Relaxed surfaces of Ta3SiC2 (P63/mmc)

Miller indices refer to the conventional cell with roughly a = 3.2 Å, c = 18.0 Å. A slab's termination, or an adsorbate's site, needn't be the most stable one. Unless it was free, the lattice is the bulk crystal's, which may come from another functional.

A (10-10) slab (16 C, 8 Si and 24 Ta atoms), relaxed in r2SCAN:
48
Lattice="3.1548 0 0 0 17.8125 0 0 0 28.5607" pbc="T T F"
Si 0 4.453 7.457
Ta 1.577 2.591 8.51
Ta 1.577 6.315 8.51
C 0 1.339 9.225
C 0 7.568 9.225
Si 1.577 4.453 10.188
Ta 1.577 0.214 10.328
Ta 1.577 8.692 10.328
C 0 10.112 11.011
C 0 16.606 11.011
Ta 0 2.641 11.185
Ta 0 6.265 11.185
Ta 1.577 11.263 11.916
Ta 1.577 15.456 11.916
C 1.577 1.376 12.065
C 1.577 7.53 12.065
Si 0 13.359 12.539
Ta 0 0.098 12.98
Ta 0 8.808 12.98
Si 0 4.453 13.053
C 1.577 10.231 13.719
C 1.577 16.488 13.719
Ta 1.577 2.561 13.89
Ta 1.577 6.345 13.89
Ta 0 11.467 14.671
Ta 0 15.251 14.671
C 0 1.325 14.842
C 0 7.581 14.842
Si 1.577 13.359 15.508
Ta 1.577 9.004 15.581
Ta 1.577 17.714 15.581
Si 1.577 4.453 16.021
C 0 10.282 16.496
C 0 16.437 16.496
Ta 0 2.357 16.645
Ta 0 6.549 16.645
Ta 1.577 11.548 17.376
Ta 1.577 15.171 17.376
C 1.577 1.206 17.549
C 1.577 7.7 17.549
Ta 0 9.12 18.233
Ta 0 17.598 18.233
Si 0 13.359 18.373
C 1.577 10.245 19.336
C 1.577 16.474 19.336
Ta 0 11.498 20.051
Ta 0 15.221 20.051
Si 1.577 13.359 21.104

A (10-12) slab (16 C, 8 Si and 24 Ta atoms), relaxed in r2SCAN:
48
Lattice="3.1548 0 0 0 18.6318 0 0 0 27.6971" pbc="T T F"
Ta 1.577 5.767 7.643
Si 1.577 3.345 8.212
C 0 6.725 8.629
Ta 0 1.369 9.194
C 1.577 18.598 9.459
Ta 1.577 7.499 10.009
Ta 0 4.912 10.084
Ta 0 17.17 10.146
C 1.577 15.608 10.378
Si 1.577 12.046 10.936
Ta 0 14.226 10.918
C 0 8.647 11.057
Si 0 2.673 11.303
C 1.577 5.856 11.314
Ta 1.577 0.61 11.73
C 0 17.775 12.147
Ta 1.577 9.566 12.164
Ta 0 6.858 12.573
Ta 1.577 16.285 12.625
Ta 1.577 4.219 12.761
C 0 14.738 12.95
Ta 1.577 13.281 13.474
Si 0 11.166 13.62
C 1.577 7.921 13.706
C 0 5.102 13.991
Si 1.577 1.857 14.077
Ta 0 18.373 14.223
C 1.577 16.917 14.747
Ta 0 8.804 14.936
Ta 1.577 6.164 15.124
Ta 0 15.37 15.072
Ta 0 3.457 15.533
C 1.577 13.879 15.55
Ta 0 12.413 15.967
C 0 7.167 16.383
Si 1.577 10.35 16.394
C 1.577 4.376 16.64
Si 0 0.977 16.761
Ta 1.577 17.429 16.779
C 0 16.047 17.319
Ta 1.577 8.111 17.613
Ta 1.577 14.485 17.551
Ta 0 5.524 17.688
C 0 13.057 18.238
Ta 1.577 11.654 18.503
C 1.577 6.298 19.069
Si 0 9.678 19.485
Ta 0 7.256 20.054

A (0001) slab (4 C, 2 Si and 6 Ta atoms), relaxed in r2SCAN with the first 5 atoms held:
12
Lattice="3.1548 0 0 -1.5774 2.7321 0 0 0 30.7799" pbc="T T F"
Ta 1.577 0.911 12.491
Si 0 0 14.424
Ta 1.577 0.911 16.356
C 0 1.821 17.581
Ta 0 0 18.877
Ta 0 1.821 7.518
C 1.577 0.911 8.645
Ta 0 0 9.962
C 0 1.821 11.273
C 1.577 0.911 20.178
Ta 0 1.821 21.388
Si 0 0 23.548

A (10-14) slab (20 C, 10 Si and 30 Ta atoms), relaxed in r2SCAN:
60
Lattice="3.1548 0 0 0 20.8978 0 0 0 25.9646" pbc="T T F"
C 1.577 8.112 7.529
Si 0 1.041 7.828
Ta 0 3.584 7.919
Si 0 11.551 8.09
C 0 18.291 8.208
Ta 1.577 19.721 8.289
Ta 1.577 6.243 8.354
C 0 15.14 8.418
Ta 0 8.832 8.592
Ta 1.577 13.686 8.631
Ta 1.577 16.73 8.556
C 1.577 4.085 9.188
C 0 6.825 9.703
Ta 1.577 2.058 10.12
Si 1.577 10.003 10.505
Ta 0 4.723 10.642
C 1.577 16.805 10.644
Ta 0 18.326 10.564
C 1.577 13.65 10.733
Si 1.577 20.45 10.663
Ta 0 15.239 10.766
Ta 0 12.097 10.867
Ta 1.577 7.372 11.133
C 0 2.667 11.519
C 1.577 5.373 12.091
Ta 0 0.679 12.468
Ta 1.577 16.873 12.822
Si 0 8.505 12.907
Ta 1.577 3.305 12.982
C 0 12.165 13.011
Ta 1.577 13.754 12.982
C 0 15.343 12.954
Ta 1.577 10.635 13.142
Si 0 19.003 13.058
Ta 0 5.932 13.497
C 1.577 1.237 13.873
C 0 3.943 14.445
Ta 1.577 20.136 14.832
Ta 0 15.411 15.097
Ta 0 12.269 15.198
C 1.577 13.858 15.232
Ta 0 1.887 15.323
Si 1.577 7.058 15.301
C 1.577 10.703 15.32
Ta 0 9.182 15.401
Si 1.577 17.505 15.459
Ta 1.577 4.552 15.845
C 0 20.683 16.262
C 1.577 2.526 16.777
Ta 1.577 13.822 17.334
Ta 1.577 10.778 17.409
Ta 0 18.676 17.373
C 0 12.368 17.546
Ta 1.577 0.367 17.611
Ta 1.577 7.787 17.676
C 0 9.217 17.757
Si 0 15.957 17.875
Ta 0 3.026 18.046
Si 0 5.57 18.136
C 1.577 19.396 18.435

A (0001) slab (8 C, 4 Si and 12 Ta atoms), relaxed in r2SCAN:
24
Lattice="3.1548 0 0 0 5.4643 0 0 0 32.7125" pbc="T T F"
Si 0 5.349 7.492
Ta 1.577 0.951 9.38
Ta 0 3.649 9.408
C 0 1.82 10.616
C 1.577 4.577 10.581
Ta 0 0.005 11.882
Ta 1.577 2.734 11.893
C 1.577 0.921 13.196
C 0 3.647 13.202
Ta 0 1.831 14.435
Ta 1.577 4.563 14.427
Si 0 0.007 16.358
Si 1.577 2.739 16.355
Ta 0 1.83 18.286
Ta 1.577 4.563 18.277
C 1.577 0.915 19.511
C 0 3.653 19.516
Ta 0 0.002 20.819
Ta 1.577 2.737 20.83
C 0 1.845 22.132
C 1.577 4.552 22.097
Ta 1.577 0.917 23.304
Ta 0 3.683 23.333
Si 1.577 2.617 25.221

A (10-18) slab (24 C, 12 Si and 36 Ta atoms), relaxed in r2SCAN:
72
Lattice="3.1548 0 0 0 28.196 0 0 0 25.1364" pbc="T T F"
Ta 0 8.356 7.652
C 1.577 9.768 7.794
Si 0 4.211 8.041
Ta 0 1.411 8.063
Si 0 18.271 8.209
C 0 27.526 8.193
Ta 0 11.269 8.444
C 0 23.158 8.542
C 1.577 12.849 8.59
Ta 0 25.336 8.592
Ta 0 21.112 8.75
Ta 1.577 6.11 9.138
Ta 0 14.216 9.064
Si 1.577 16.45 9.37
C 0 7.607 9.578
Ta 1.577 27.633 9.633
Si 1.577 2.065 9.91
C 1.577 25.48 9.979
Ta 1.577 9.115 10.064
Ta 1.577 23.281 10.145
C 1.577 21.076 10.152
Ta 1.577 18.907 10.323
C 0 10.675 10.443
Ta 0 3.995 10.872
Ta 1.577 12.155 10.853
C 1.577 5.487 11.236
Si 0 14.12 11.536
Ta 0 25.544 11.522
Si 0 0.008 11.696
Ta 0 6.994 11.688
Ta 0 16.711 11.82
C 0 18.91 11.813
Ta 0 21.158 11.759
C 0 23.385 11.761
C 1.577 8.509 12.177
Ta 0 10.001 12.509
Ta 1.577 1.915 12.628
C 0 3.408 12.959
C 1.577 21.202 13.323
Ta 1.577 23.401 13.316
Ta 1.577 4.923 13.449
Si 1.577 11.908 13.441
C 1.577 16.727 13.376
Ta 1.577 18.955 13.378
Ta 1.577 14.568 13.614
Si 1.577 25.992 13.6
C 0 6.429 13.901
Ta 1.577 7.921 14.264
Ta 0 27.958 14.283
C 1.577 1.241 14.693
Ta 0 21.205 14.814
Ta 0 16.832 14.992
C 0 19.036 14.984
Ta 0 2.801 15.073
Si 0 9.851 15.226
C 0 14.632 15.157
Ta 0 12.48 15.503
C 1.577 4.309 15.559
Si 0 23.662 15.767
Ta 0 5.807 15.999
Ta 1.577 25.897 16.072
Ta 1.577 19 16.386
Ta 1.577 14.776 16.545
C 0 27.263 16.547
C 1.577 16.954 16.595
Ta 1.577 0.647 16.692
C 1.577 12.586 16.943
Si 1.577 21.841 16.927
Si 1.577 7.705 17.095
Ta 1.577 10.505 17.073
C 0 2.148 17.343
Ta 1.577 3.56 17.485

A (20-23) slab (32 C, 16 Si and 48 Ta atoms), relaxed in r2SCAN with the first 49 atoms held:
96
Lattice="3.1548 0 0 1.5774 36.5558 0 0 0 28.8994" pbc="T T F"
Ta 1.577 16.746 11.787
Ta 1.577 1.027 11.909
Ta 1.577 10.115 12.13
Si 3.155 30.378 12.12
C 1.577 27.097 12.3
C 3.155 15.279 12.384
Ta 3.155 7.454 12.453
C 1.577 36.185 12.521
C 3.155 24.367 12.606
Ta 1.577 4.794 12.775
Si 1.577 21.086 12.786
Ta 1.577 13.882 12.997
Ta 3.155 34.718 13.118
Ta 3.155 18.999 13.24
Si 3.155 11.794 13.451
Ta 3.155 28.086 13.462
C 1.577 8.513 13.631
C 1.577 33.251 13.715
Ta 1.577 25.426 13.784
C 3.155 5.783 13.937
C 1.577 17.601 13.853
Si 1.577 2.502 14.117
Ta 3.155 22.765 14.106
Ta 3.155 31.853 14.328
Ta 3.155 16.134 14.45
Ta 3.155 0.414 14.571
Ta 3.155 9.502 14.793
Si 1.577 29.766 14.783
C 1.577 14.667 15.047
C 3.155 26.485 14.962
Ta 1.577 6.842 15.115
C 3.155 35.573 15.184
C 1.577 23.755 15.269
Ta 3.155 4.181 15.438
Si 3.155 20.474 15.448
Ta 3.155 13.269 15.66
Ta 1.577 34.105 15.781
Ta 1.577 18.386 15.902
Si 1.577 11.181 16.114
Ta 1.577 27.474 16.124
C 3.155 7.901 16.293
Ta 3.155 24.813 16.447
C 3.155 32.638 16.378
C 3.155 16.988 16.515
C 1.577 5.17 16.6
Si 3.155 1.889 16.779
Ta 1.577 22.153 16.769
Ta 1.577 31.241 16.991
Ta 1.577 15.521 17.112
Si 1.578 22.307 7.575
Ta 1.577 6.031 7.702
Ta 3.155 20.212 8.076
Si 1.577 3.606 8.343
C 1.578 18.812 8.447
C 3.155 7.105 8.596
Ta 3.155 23.967 8.945
Ta 3.155 17.44 9.257
Ta 3.155 1.614 9.392
C 1.577 0.207 9.74
C 1.578 15.902 9.659
Ta 1.577 7.998 9.924
C 1.577 25.056 9.901
Ta 3.155 5.365 10.129
Si 3.154 21.716 10.106
Ta 3.155 14.58 10.361
Si 1.578 12.429 10.601
Ta 1.577 19.662 10.633
Ta 1.577 35.387 10.572
C 3.155 9.172 10.966
C 3.155 33.837 10.987
C 3.155 18.216 11.185
Ta 3.155 25.935 11.23
C 1.577 6.396 11.277
Si 3.155 3.123 11.388
Ta 1.577 23.322 11.476
Ta 1.578 32.529 11.713
Ta 3.154 36.296 17.186
Ta 1.578 8.958 17.43
Si 3.155 29.141 17.504
Ta 3.155 6.319 17.65
C 1.577 25.871 17.618
C 3.155 14.106 17.87
C 1.578 34.985 17.912
C 3.155 23.039 17.951
Ta 1.578 12.677 18.164
Ta 3.155 33.435 18.327
Ta 3.154 26.896 18.769
C 1.578 7.218 18.973
Ta 1.577 24.264 18.972
Si 3.155 10.695 19.203
C 1.577 32.056 19.157
Ta 3.155 30.647 19.504
Ta 3.155 8.284 19.871
C 3.155 25.151 20.299
Si 1.577 28.648 20.542
Ta 1.577 26.222 21.192

A (10-11) slab (16 C, 8 Si and 24 Ta atoms), relaxed in r2SCAN with the first 22 atoms held:
48
Lattice="3.1548 0 0 1.5774 18.0208 0 0 0 28.5598" pbc="T T F"
C 3.155 9.532 11.922
Ta 1.577 17.192 12.176
C 1.577 6.832 12.43
Si 3.155 3.573 12.851
C 3.155 15.773 12.88
Ta 1.577 10.604 13.008
Ta 1.577 1.525 13.458
Ta 3.155 7.975 13.526
Ta 1.577 14.425 13.594
Ta 1.577 5.345 14.044
C 3.155 0.176 14.173
Si 3.155 12.377 14.201
C 1.577 9.118 14.623
Ta 3.155 16.778 14.877
C 3.155 6.418 15.13
Si 1.577 3.159 15.552
C 1.577 15.359 15.58
Ta 3.155 10.19 15.709
Ta 3.155 1.111 16.159
Ta 1.577 7.561 16.227
Ta 3.155 14.011 16.295
Ta 3.155 4.931 16.745
Si 3.155 4.405 7.566
Ta 1.578 2.351 8.219
C 3.155 0.983 8.692
Ta 1.577 6.165 8.806
Ta 3.155 17.697 9.602
C 3.155 7.32 9.68
Si 1.578 4.005 10.129
C 1.577 16.194 10.119
Ta 3.154 1.992 10.808
Ta 1.577 8.293 10.941
Ta 3.155 14.924 10.915
Si 1.578 12.794 11.309
Ta 3.157 5.706 11.377
C 1.577 0.592 11.468
C 3.154 17.842 16.931
Si 1.578 11.961 16.966
C 3.154 8.701 17.316
Ta 1.577 16.304 17.459
C 1.577 5.902 17.857
Ta 1.576 9.809 18.388
C 3.154 14.993 18.389
Ta 3.154 7.2 18.786
Ta 1.577 13.614 18.849
C 1.577 8.182 20.044
Si 3.154 11.691 20.025
Ta 3.155 9.319 20.853
